Relaxed crystal structures

Gd2CrO6 (C2/c), relaxed in r2SCAN:
{"group": "C2/c", "cell": {"a": 16.829, "b": 11.294, "c": 5.405, "beta": 111.65}, "sites": [["Gd", "4e", 0, 0.1075, 0.25], ["Gd", "4e", 0, 0.6405, 0.25], ["Gd", "8f", 0.1651, 0.1186, 0.8846], ["Cr", "8f", 0.1631, 0.3726, 0.432], ["O", "8f", 0.0594, 0.2234, 0.6082], ["O", "8f", 0.0884, 0.4618, 0.4552], ["O", "8f", 0.095, 0.0222, 0.0903], ["O", "8f", 0.1182, 0.2838, 0.1737], ["O", "8f", 0.2152, 0.3054, 0.72], ["O", "8f", 0.2374, 0.4468, 0.3683]]}

Eu2MoO6 (C2/c), relaxed in r2SCAN:
{"group": "C2/c", "cell": {"a": 16.59, "b": 11.218, "c": 5.429, "beta": 107.88}, "sites": [["Eu", "4e", 0, 0.112, 0.25], ["Eu", "4e", 0, 0.6338, 0.25], ["Eu", "8f", 0.1704, 0.1176, 0.8859], ["Mo", "8f", 0.1542, 0.3567, 0.4393], ["O", "8f", 0.074, 0.2366, 0.5846], ["O", "8f", 0.0815, 0.4643, 0.489], ["O", "8f", 0.0912, 0.0135, 0.0747], ["O", "8f", 0.106, 0.2775, 0.1393], ["O", "8f", 0.228, 0.2942, 0.7328], ["O", "8f", 0.2324, 0.4474, 0.3637]]}

Tm2CrO6 (C2/c), relaxed in r2SCAN:
{"group": "C2/c", "cell": {"a": 12.897, "b": 4.301, "c": 8.04, "beta": 109.26}, "sites": [["Tm", "8f", 0.1772, 0.014, 0.0861], ["Cr", "4e", 0, 0.4529, 0.25], ["O", "8f", -0.0017, 0.2255, 0.4138], ["O", "8f", 0.1085, 0.3296, 0.8111], ["O", "8f", 0.241, 0.4632, 0.6229]]}

Ho2CrO6 (C2/c), relaxed in r2SCAN:
{"group": "C2/c", "cell": {"a": 13.144, "b": 4.304, "c": 8.056, "beta": 108.66}, "sites": [["Ho", "8f", 0.1754, 0.0125, 0.0861], ["Cr", "4e", 0, 0.4565, 0.25], ["O", "8f", -0.0006, 0.2285, 0.4137], ["O", "8f", 0.1063, 0.3262, 0.807], ["O", "8f", 0.2407, 0.4683, 0.6216]]}

Y2CrO6 (P21/m), relaxed in r2SCAN:
{"group": "P2_1/m", "cell": {"a": 5.492, "b": 5.65, "c": 7.843, "beta": 99.88}, "sites": [["Y", "2e", 0.021, 0.25, 0.1415], ["Y", "2e", 0.4541, 0.25, 0.8576], ["Cr", "2e", 0.668, 0.25, 0.43], ["O", "2e", 0.3722, 0.25, 0.3623], ["O", "2e", 0.7207, 0.25, 0.6414], ["O", "4f", 0.2098, 0.5201, 0.6554], ["O", "4f", 0.2519, 0.0012, 0.012]]}

Dy2CrO6 (C2/c), relaxed in r2SCAN:
{"group": "C2/c", "cell": {"a": 13.256, "b": 4.31, "c": 8.077, "beta": 108.46}, "sites": [["Dy", "8f", 0.1746, 0.0119, 0.086], ["Cr", "4e", 0, 0.4574, 0.25], ["O", "8f", -0.0002, 0.2296, 0.4135], ["O", "8f", 0.1054, 0.3257, 0.8056], ["O", "8f", 0.2407, 0.4701, 0.6213]]}

Lu2CrO6 (P21/m), relaxed in r2SCAN+U:
{"group": "P2_1/m", "cell": {"a": 5.362, "b": 5.579, "c": 7.761, "beta": 99.18}, "sites": [["Lu", "2e", 0.0157, 0.25, 0.1379], ["Lu", "2e", 0.4539, 0.25, 0.86], ["Cr", "2e", 0.6588, 0.25, 0.4251], ["O", "2e", 0.3571, 0.25, 0.3576], ["O", "2e", 0.7077, 0.25, 0.638], ["O", "4f", 0.214, 0.5174, 0.6621], ["O", "4f", 0.2526, 0.001, 0.0155]]}

Y2CrO6 (Pnma), relaxed in r2SCAN:
{"group": "Pnma", "cell": {"a": 5.491, "b": 5.649, "c": 15.453}, "sites": [["Y", "4c", 0.6087, 0.25, 0.8209], ["Y", "4c", 0.8667, 0.25, 0.1789], ["Cr", "4c", 0.1856, 0.25, 0.965], ["O", "4c", 0.9064, 0.25, 0.9311], ["O", "4c", 0.1862, 0.25, 0.0707], ["O", "8d", 0.6713, 0.5201, 0.0776], ["O", "8d", 0.8723, 0.0005, 0.756]]}
